Relaxed structures from a DFT study of S on Te's site at the intrinsic stacking fault on (111) in CdTe (F-43m)

They can include metastable forms and reference structures, such as a clean host or a free molecule. Learned potentials proposed many of the starting structures, and made any amorphous part.

A guest at one site (Cd60STe59), relaxed in r2SCAN:
120
Lattice="13.9106 -8.0313 0 0 16.0625 0 0 0 18.9464" pbc="T T T"
Cd 11.603 -4.022 0.01
Cd 4.642 -0.003 0.007
Cd 2.318 4.022 0.007
Cd 6.943 4.009 0.01
Cd 13.905 8.029 0.007
Cd 2.318 12.061 0.01
Te 13.909 -8.031 2.85
Te 6.959 -4.017 2.821
Te 4.637 0 2.85
Te 9.277 -0.002 2.821
Te 11.587 4.014 2.821
Te 0 8.036 2.821
Te 4.636 8.036 2.821
Te 9.27 8.029 2.821
Te 11.614 -4.028 2.855
Te 2.318 4.017 2.85
Te 6.933 4.003 2.855
Te 2.318 12.073 2.855
Cd 2.318 -1.313 3.833
Cd 6.962 -1.343 3.776
Cd 11.596 -1.339 3.774
Cd 0.022 2.665 3.833
Cd 4.614 2.665 3.833
Cd 9.27 2.674 3.774
Cd 13.908 2.682 3.774
Cd 2.318 6.702 3.776
Cd 6.95 6.692 3.774
Cd 11.584 6.689 3.776
Cd 4.638 10.713 3.774
Cd 9.276 10.705 3.774
Te 6.962 -1.342 6.616
Te 11.601 -1.338 6.619
Te 9.269 2.669 6.619
Te 13.905 2.685 6.619
Te 2.318 6.701 6.616
Te 6.946 6.694 6.619
Te 11.584 6.689 6.615
Te 4.641 10.716 6.618
Te 9.277 10.7 6.618
Te 2.318 -1.292 6.685
Te 0.039 2.655 6.685
Te 4.596 2.654 6.685
Cd 4.64 -2.671 7.574
Cd 9.282 -2.682 7.562
Cd 6.952 1.334 7.574
Cd 11.592 1.339 7.581
Cd 9.265 5.35 7.562
Cd 0.006 5.355 7.574
Cd 4.63 5.354 7.574
Cd 13.907 5.36 7.574
Cd 2.318 9.38 7.562
Cd 6.955 9.37 7.581
Cd 11.595 9.365 7.574
Cd 2.317 1.339 7.814
Te 11.661 -6.694 10.418
Te 9.286 -2.684 10.408
Te 4.602 -2.615 10.418
S 2.318 1.339 10.42
Te 6.884 1.337 10.417
Te 11.591 1.339 10.427
Te 0.036 5.294 10.418
Te 4.6 5.294 10.417
Te 9.26 5.347 10.408
Te 2.318 9.385 10.408
Te 6.955 9.37 10.427
Te 0.034 13.447 10.417
Cd 2.318 -1.118 11.284
Cd 0.19 2.567 11.284
Cd 4.446 2.567 11.285
Cd 9.313 -5.368 11.354
Cd 11.625 -1.365 11.354
Cd 6.965 -1.345 11.354
Cd 9.233 2.662 11.354
Cd 2.318 6.705 11.354
Cd 6.922 6.666 11.354
Cd 11.581 6.687 11.354
Cd 0.006 10.75 11.354
Cd 4.63 10.75 11.354
Te 2.318 -1.299 14.147
Te 0.034 2.658 14.146
Te 4.601 2.657 14.147
Te 9.284 -5.36 14.201
Te 6.965 -1.344 14.202
Te 11.603 -1.345 14.201
Te 9.262 2.671 14.201
Te 2.318 6.705 14.202
Te 6.944 6.686 14.201
Te 11.581 6.687 14.202
Te 0 10.721 14.201
Te 4.636 10.722 14.201
Cd 11.619 -6.691 15.127
Cd 4.621 -2.654 15.126
Cd 6.927 1.341 15.127
Cd 11.592 1.339 15.139
Cd 0.011 5.33 15.127
Cd 4.624 5.33 15.126
Cd 6.955 9.37 15.138
Cd 0.014 13.408 15.127
Cd 9.284 -2.683 15.154
Cd 2.317 1.338 15.195
Cd 9.262 5.348 15.154
Cd 2.318 9.383 15.154
Te 11.601 -6.69 17.976
Te 4.629 -2.67 17.976
Te 9.283 -2.683 17.996
Te 2.318 1.339 18.022
Te 6.945 1.341 17.977
Te 11.591 1.339 17.981
Te 0.002 5.345 17.976
Te 4.633 5.345 17.976
Te 9.263 5.348 17.997
Te 2.318 9.382 17.997
Te 6.955 9.37 17.98
Te 0.006 13.393 17.976
Cd 6.95 -4.012 18.923
Cd 9.268 0.003 18.923
Cd 11.597 4.019 18.923
Cd 0 8.026 18.923
Cd 4.636 8.026 18.923
Cd 9.278 8.034 18.923

A guest at one site (Cd60STe59), relaxed in r2SCAN:
120
Lattice="13.9106 -8.0313 0 0 16.0625 0 0 0 18.9464" pbc="T T T"
Te 6.955 -4.015 2.836
Te 11.595 -4.016 2.837
Te 0.014 0.008 2.8
Te 4.637 0.001 2.827
Te 9.261 0.007 2.798
Te 2.319 4.016 2.828
Te 6.955 4.015 2.825
Te 11.59 4.016 2.835
Te 0.001 8.03 2.836
Te 4.636 8.016 2.799
Te 9.273 8.029 2.835
Te 2.32 12.049 2.837
Cd 9.274 -5.355 3.779
Cd 2.317 -1.331 3.786
Cd 6.958 -1.332 3.784
Cd 11.577 -1.33 3.763
Cd 0.005 2.672 3.786
Cd 4.637 2.678 3.774
Cd 9.269 2.672 3.783
Cd 2.325 6.692 3.785
Cd 6.949 6.691 3.783
Cd 11.608 6.701 3.763
Cd 0 10.709 3.779
Cd 4.637 10.691 3.764
Te 9.274 -5.355 6.622
Te 2.32 -1.322 6.631
Te 6.954 -1.323 6.629
Te 11.585 -1.335 6.609
Te 0.015 2.67 6.631
Te 4.637 2.677 6.62
Te 9.259 2.67 6.628
Te 2.331 6.684 6.63
Te 6.941 6.683 6.628
Te 11.599 6.697 6.609
Te 0 10.709 6.622
Te 4.637 10.7 6.609
Cd 11.596 -6.691 7.572
Cd 9.27 -2.676 7.571
Cd 13.905 -2.674 7.558
Cd 6.936 1.349 7.62
Cd 11.588 1.341 7.57
Cd 2.339 1.351 7.621
Cd 4.636 5.332 7.62
Cd 9.279 5.357 7.556
Cd 2.318 9.365 7.571
Cd 6.956 9.365 7.57
Cd 0.004 13.388 7.571
Cd 4.637 13.379 7.558
Te 11.596 -6.687 10.419
Te 9.265 -2.675 10.418
Te 13.902 -2.673 10.406
Te 11.586 1.343 10.417
Te 9.28 5.358 10.404
Te 2.315 9.363 10.419
Te 6.956 9.363 10.418
Te 0.006 13.387 10.419
Te 4.636 13.377 10.406
Te 2.355 1.36 10.477
Te 6.914 1.362 10.475
Te 4.636 5.31 10.475
Cd 9.272 -5.354 11.374
Cd 2.325 -1.341 11.37
Cd 6.946 -1.338 11.367
Cd 11.586 -1.336 11.365
Cd 0.002 2.685 11.369
Cd 9.269 2.685 11.366
Cd 13.908 2.677 11.374
Cd 2.313 6.686 11.368
Cd 6.959 6.686 11.367
Cd 11.595 6.696 11.365
Cd 4.635 10.703 11.366
Cd 4.633 2.677 11.599
Te 9.272 -5.354 14.22
Te 2.353 -1.278 14.213
Te 6.917 -1.281 14.211
Te 11.578 -1.331 14.21
Te 0.067 2.68 14.213
S 4.636 2.678 14.204
Te 9.202 2.68 14.21
Te 13.908 2.678 14.22
Te 2.348 6.633 14.212
Te 6.921 6.632 14.211
Te 11.603 6.7 14.21
Te 4.635 10.694 14.211
Cd 11.628 -6.675 15.147
Cd 9.237 -2.653 15.146
Cd 6.763 1.447 15.064
Cd 11.55 1.358 15.145
Cd 2.508 1.453 15.067
Cd 4.633 5.136 15.066
Cd 9.282 5.361 15.149
Cd 2.32 9.329 15.147
Cd 6.95 9.327 15.145
Cd 0.034 13.41 15.146
Cd 13.898 -2.671 15.151
Cd 4.634 13.375 15.151
Te 2.353 1.36 17.924
Te 6.918 1.359 17.922
Te 4.635 5.314 17.923
Te 11.599 -6.686 17.989
Te 4.636 -2.678 17.994
Te 9.263 -2.674 17.989
Te 13.908 -2.676 17.995
Te 11.583 1.345 17.988
Te 9.274 5.355 17.992
Te 2.315 9.362 17.989
Te 6.956 9.36 17.988
Te 0.009 13.39 17.989
Cd 11.587 -4.009 18.941
Cd 0.034 0.021 18.893
Cd 4.637 0.005 18.935
Cd 9.238 0.02 18.891
Cd 13.901 0.001 18.941
Cd 2.322 4.014 18.935
Cd 6.949 4.013 18.933
Cd 11.595 4.023 18.939
Cd 4.635 7.993 18.893
Cd 9.28 8.031 18.94
Cd 2.321 12.041 18.942
Cd 6.951 12.039 18.941

A guest at one site (Cd60STe59), relaxed in r2SCAN:
120
Lattice="13.9106 -8.0313 0 0 16.0625 0 0 0 18.9464" pbc="T T T"
Cd 4.636 0.024 0.045
Cd 2.339 4.004 0.045
Cd 6.934 4.004 0.045
Te 6.957 -4.012 2.833
Te 11.594 -4.019 2.833
Te 0.001 0.001 2.835
Te 9.272 0.001 2.835
Te 11.59 4.012 2.833
Te 0.004 8.032 2.832
Te 4.636 8.03 2.835
Te 9.269 8.032 2.832
Te 2.316 12.051 2.833
Te 4.636 0.049 2.895
Te 2.36 3.992 2.895
Te 6.913 3.992 2.895
Cd 9.273 -5.354 3.79
Cd 2.324 -1.338 3.783
Cd 6.949 -1.338 3.783
Cd 11.592 -1.338 3.772
Cd 0.003 2.682 3.783
Cd 9.27 2.682 3.783
Cd 2.315 6.688 3.783
Cd 6.958 6.688 3.783
Cd 11.591 6.693 3.772
Cd 0 10.709 3.79
Cd 4.636 10.709 3.771
Cd 4.636 2.678 4.024
Te 9.273 -5.354 6.632
Te 2.348 -1.275 6.622
Te 6.925 -1.276 6.622
Te 11.584 -1.334 6.613
Te 0.069 2.672 6.622
S 4.637 2.677 6.626
Te 9.205 2.672 6.622
Te 2.357 6.636 6.622
Te 6.915 6.636 6.622
Te 11.6 6.697 6.613
Te 0 10.709 6.632
Te 4.636 10.7 6.613
Cd 2.509 1.449 7.494
Cd 6.764 1.449 7.494
Cd 4.637 5.134 7.493
Cd 11.629 -6.681 7.561
Cd 9.245 -2.651 7.561
Cd 13.907 -2.675 7.55
Cd 11.555 1.35 7.561
Cd 9.276 5.356 7.55
Cd 2.327 9.333 7.561
Cd 6.946 9.333 7.561
Cd 0.028 13.412 7.561
Cd 4.637 13.382 7.55
Te 11.601 -6.689 10.408
Te 9.266 -2.67 10.408
Te 13.905 -2.674 10.399
Te 11.582 1.342 10.408
Te 2.353 1.359 10.354
Te 6.92 1.359 10.354
Te 4.636 5.315 10.354
Te 9.278 5.357 10.399
Te 2.32 9.36 10.408
Te 6.953 9.36 10.408
Te 0.007 13.393 10.408
Te 4.636 13.38 10.399
Cd 2.329 -1.315 11.335
Cd 6.944 -1.315 11.335
Cd 0.025 2.675 11.335
Cd 9.247 2.675 11.335
Cd 2.333 6.672 11.335
Cd 6.94 6.672 11.335
Cd 9.273 -5.354 11.351
Cd 11.59 -1.337 11.363
Cd 4.636 2.678 11.407
Cd 11.594 6.694 11.363
Cd 0 10.709 11.351
Cd 4.636 10.706 11.363
Te 9.273 -5.354 14.197
Te 2.318 -1.329 14.189
Te 6.955 -1.329 14.189
Te 11.604 -1.345 14.209
Te 0.008 2.673 14.189
Te 4.636 2.677 14.237
Te 9.266 2.673 14.189
Te 2.326 6.689 14.189
Te 6.947 6.689 14.189
Te 11.58 6.686 14.209
Te 0 10.709 14.197
Te 4.637 10.723 14.209
Cd 11.595 -6.693 15.142
Cd 9.272 -2.674 15.142
Cd 11.588 1.339 15.142
Cd 2.32 9.367 15.141
Cd 6.953 9.367 15.142
Cd 0.001 13.389 15.142
Cd 4.637 -2.657 15.161
Cd 2.313 1.336 15.17
Cd 6.96 1.336 15.169
Cd 0.017 5.345 15.161
Cd 9.256 5.345 15.161
Cd 4.637 5.36 15.169
Te 4.637 -2.651 18.009
Te 9.277 -2.678 17.986
Te 2.317 1.338 18.011
Te 6.956 1.338 18.011
Te 11.594 1.336 17.986
Te 0.022 5.342 18.009
Te 9.251 5.342 18.009
Te 4.636 5.356 18.011
Te 13.906 5.354 17.986
Te 2.319 9.374 17.986
Te 6.954 9.374 17.986
Te 11.589 9.367 17.986
Cd 6.955 -4.01 18.935
Cd 11.596 -4.018 18.935
Cd 9.28 -0.003 18.943
Cd 11.587 4.014 18.935
Cd 0.004 8.029 18.935
Cd 4.636 8.039 18.943
Cd 9.269 8.029 18.935
Cd 13.904 8.028 18.943
Cd 2.318 12.052 18.935

A guest at one site (Cd60STe59), relaxed in r2SCAN:
120
Lattice="13.9106 -8.0313 0 0 16.0625 0 0 0 18.9464" pbc="T T T"
Te 11.591 -4.016 2.827
Te 0.033 0.019 2.765
Te 4.602 0.02 2.765
Te 9.265 0.006 2.828
Te 13.908 -0.01 2.828
Te 2.317 3.977 2.765
Te 6.954 4.016 2.827
Te 11.6 4.019 2.828
Te 4.637 8.021 2.828
Te 9.281 8.037 2.828
Te 2.318 12.047 2.827
Te 6.945 12.051 2.828
Cd 6.922 -1.32 3.738
Cd 2.317 6.656 3.738
Cd 11.623 6.711 3.738
Cd 9.271 -5.346 3.776
Cd 2.317 -1.332 3.771
Cd 11.583 -1.341 3.776
Cd 0.004 2.674 3.771
Cd 4.631 2.674 3.771
Cd 9.275 2.685 3.776
Cd 6.962 6.691 3.776
Cd 0.005 10.703 3.776
Cd 4.63 10.702 3.776
Te 9.274 -5.353 6.619
Te 2.318 -1.338 6.611
Te 6.939 -1.33 6.592
Te 11.591 -1.34 6.618
Te 0 2.677 6.611
Te 4.635 2.676 6.611
Te 9.272 2.678 6.619
Te 2.318 6.675 6.592
Te 6.955 6.691 6.619
Te 11.607 6.702 6.592
Te 0.001 10.709 6.618
Te 4.634 10.709 6.619
Cd 11.595 -6.692 7.576
Cd 4.633 -2.674 7.576
Cd 9.258 -2.669 7.555
Cd 2.317 1.338 7.563
Cd 6.951 1.34 7.576
Cd 11.591 1.339 7.566
Cd 0 5.35 7.576
Cd 4.635 5.35 7.576
Cd 9.288 5.363 7.555
Cd 2.318 9.353 7.555
Cd 6.954 9.37 7.566
Cd 0.002 13.388 7.576
Te 11.604 -6.686 10.425
Te 4.623 -2.67 10.425
Te 9.267 -2.674 10.404
Te 2.318 1.339 10.411
Te 6.942 1.346 10.425
Te 11.591 1.339 10.413
Te -0.001 5.339 10.425
Te 4.636 5.34 10.425
Te 9.279 5.357 10.404
Te 2.318 9.363 10.404
Te 6.954 9.37 10.413
Te 0.012 13.393 10.425
Cd 9.274 -5.352 11.362
Cd 2.317 -1.317 11.41
Cd 6.952 -1.337 11.368
Cd 11.59 -1.341 11.362
Cd 0.018 2.666 11.41
Cd 4.617 2.666 11.41
Cd 9.271 2.679 11.362
Cd 2.317 6.69 11.368
Cd 6.956 6.69 11.362
Cd 11.594 6.694 11.368
Cd 0.002 10.708 11.362
Cd 4.633 10.708 11.362
Te 9.274 -5.355 14.21
Te 6.95 -1.336 14.212
Te 11.592 -1.34 14.21
Te 9.271 2.677 14.21
Te 2.318 6.688 14.212
Te 6.953 6.691 14.21
Te 11.595 6.695 14.212
Te -0.001 10.71 14.21
Te 4.635 10.71 14.21
Te 2.317 -1.291 14.265
Te 0.04 2.653 14.265
Te 4.594 2.653 14.265
Cd 11.594 -6.686 15.159
Cd 9.269 -2.675 15.154
Cd 13.905 -2.683 15.159
Cd 6.951 1.346 15.159
Cd 11.591 1.338 15.163
Cd 4.641 5.348 15.159
Cd 9.276 5.356 15.154
Cd 2.317 9.366 15.154
Cd 6.954 9.37 15.163
Cd 0.007 13.385 15.159
Cd 4.628 13.385 15.159
Cd 2.317 1.338 15.391
Te 11.659 -6.696 17.998
Te 9.263 -2.672 17.995
Te 4.604 -2.617 17.998
S 2.318 1.338 17.993
Te 6.886 1.336 17.998
Te 11.591 1.338 18.006
Te 0.036 5.296 17.998
Te 4.599 5.296 17.998
Te 9.282 5.359 17.995
Te 2.317 9.359 17.995
Te 6.954 9.37 18.006
Te 0.03 13.446 17.998
Cd 6.923 -3.992 18.933
Cd 11.587 -4.013 18.929
Cd 9.236 0.015 18.933
Cd 0.19 0.11 18.857
Cd 4.445 0.11 18.857
Cd 2.317 3.795 18.857
Cd 6.958 4.018 18.929
Cd 11.622 4.04 18.933
Cd 0.004 7.992 18.933
Cd 4.631 7.992 18.933
Cd 9.309 8.046 18.933
Cd 2.317 12.042 18.929

A guest at one site (Cd60STe59), relaxed in r2SCAN:
120
Lattice="13.9106 -8.0313 0 0 16.0625 0 0 0 18.9464" pbc="T T T"
Cd 9.273 0.001 0.005
Cd 4.636 8.032 0.005
Cd -0.001 0 0.233
Te 11.629 -4.072 2.836
Te 6.946 -4.01 2.832
S 0 0 2.834
Te 4.568 -0.004 2.836
Te 9.273 0 2.845
Te 2.28 3.959 2.836
Te 6.964 4.021 2.832
Te 11.622 4.077 2.836
Te -0.001 8.021 2.832
Te 4.636 8.031 2.845
Te 9.341 8.028 2.836
Te 2.287 12.108 2.836
Cd 2.127 -1.229 3.697
Cd -0.001 2.457 3.697
Cd 11.783 6.803 3.697
Cd 9.27 -5.352 3.765
Cd 11.597 -1.377 3.772
Cd 6.918 -1.323 3.771
Cd 4.64 2.68 3.765
Cd 9.304 2.702 3.771
Cd 2.312 6.654 3.771
Cd 6.991 6.707 3.772
Cd 0 10.704 3.765
Cd 4.606 10.733 3.771
Te 9.276 -5.355 6.61
Te 2.284 -1.318 6.553
Te 6.948 -1.331 6.613
Te 11.589 -1.348 6.614
Te -0.001 2.638 6.552
Te 4.634 2.676 6.61
Te 9.283 2.68 6.614
Te 2.321 6.683 6.613
Te 6.962 6.701 6.614
Te 11.626 6.713 6.552
Te 0 10.711 6.61
Te 4.626 10.711 6.614
Cd 4.605 -2.659 7.524
Cd 0 5.318 7.524
Cd 9.304 5.373 7.525
Cd 11.597 -6.696 7.566
Cd 9.264 -2.682 7.566
Cd 2.312 1.336 7.565
Cd 6.955 1.349 7.566
Cd 11.601 1.334 7.566
Cd 4.645 5.349 7.566
Cd 2.309 9.365 7.566
Cd 6.955 9.381 7.566
Cd -0.001 13.392 7.565
Te 11.592 -6.692 10.41
Te 4.622 -2.668 10.382
Te 9.269 -2.681 10.413
Te 2.317 1.339 10.409
Te 6.953 1.345 10.413
Te 11.597 1.338 10.413
Te -0.001 5.339 10.382
Te 4.64 5.35 10.413
Te 9.287 5.363 10.382
Te 2.311 9.369 10.413
Te 6.956 9.377 10.413
Te -0.001 13.387 10.41
Cd 9.278 -5.356 11.38
Cd 2.314 -1.336 11.37
Cd 6.944 -1.339 11.35
Cd 11.597 -1.346 11.35
Cd -0.001 2.674 11.37
Cd 4.631 2.675 11.38
Cd 9.277 2.687 11.351
Cd 2.311 6.685 11.35
Cd 6.965 6.692 11.351
Cd 11.595 6.695 11.37
Cd -0.001 10.715 11.38
Cd 4.632 10.719 11.35
Te 9.294 -5.366 14.23
Te 2.317 -1.338 14.218
Te 6.955 -1.342 14.199
Te 11.595 -1.335 14.199
Te -0.001 2.677 14.218
Te 4.615 2.665 14.23
Te 9.269 2.679 14.199
Te 2.314 6.696 14.199
Te 6.954 6.689 14.199
Te 11.591 6.693 14.218
Te -0.001 10.734 14.23
Te 4.64 10.71 14.199
Cd 11.614 -6.705 15.203
Cd 4.64 -2.679 15.159
Cd 9.277 -2.677 15.15
Cd 2.295 1.326 15.203
Cd 6.952 1.336 15.15
Cd 11.59 1.343 15.15
Cd -0.001 5.359 15.159
Cd 4.632 5.354 15.15
Cd 9.269 5.353 15.159
Cd 2.319 9.374 15.15
Cd 6.957 9.367 15.15
Cd -0.001 13.412 15.203
Te 4.634 -2.675 17.997
Te 9.276 -2.676 17.995
Te 6.954 1.336 17.995
Te 11.59 1.341 17.994
Te -0.001 5.351 17.997
Te 4.633 5.355 17.995
Te 9.276 5.356 17.997
Te 2.32 9.372 17.994
Te 6.956 9.367 17.995
Te 11.633 -6.716 18.054
Te 2.276 1.315 18.054
Te -0.001 13.434 18.054
Cd 6.954 -4.015 18.937
Cd 11.587 -4.021 18.944
Cd 4.634 0.007 18.944
Cd 2.322 4.01 18.944
Cd 6.955 4.017 18.937
Cd 11.599 4.015 18.944
Cd -0.001 8.031 18.937
Cd 9.276 8.038 18.944
Cd 2.311 12.046 18.944
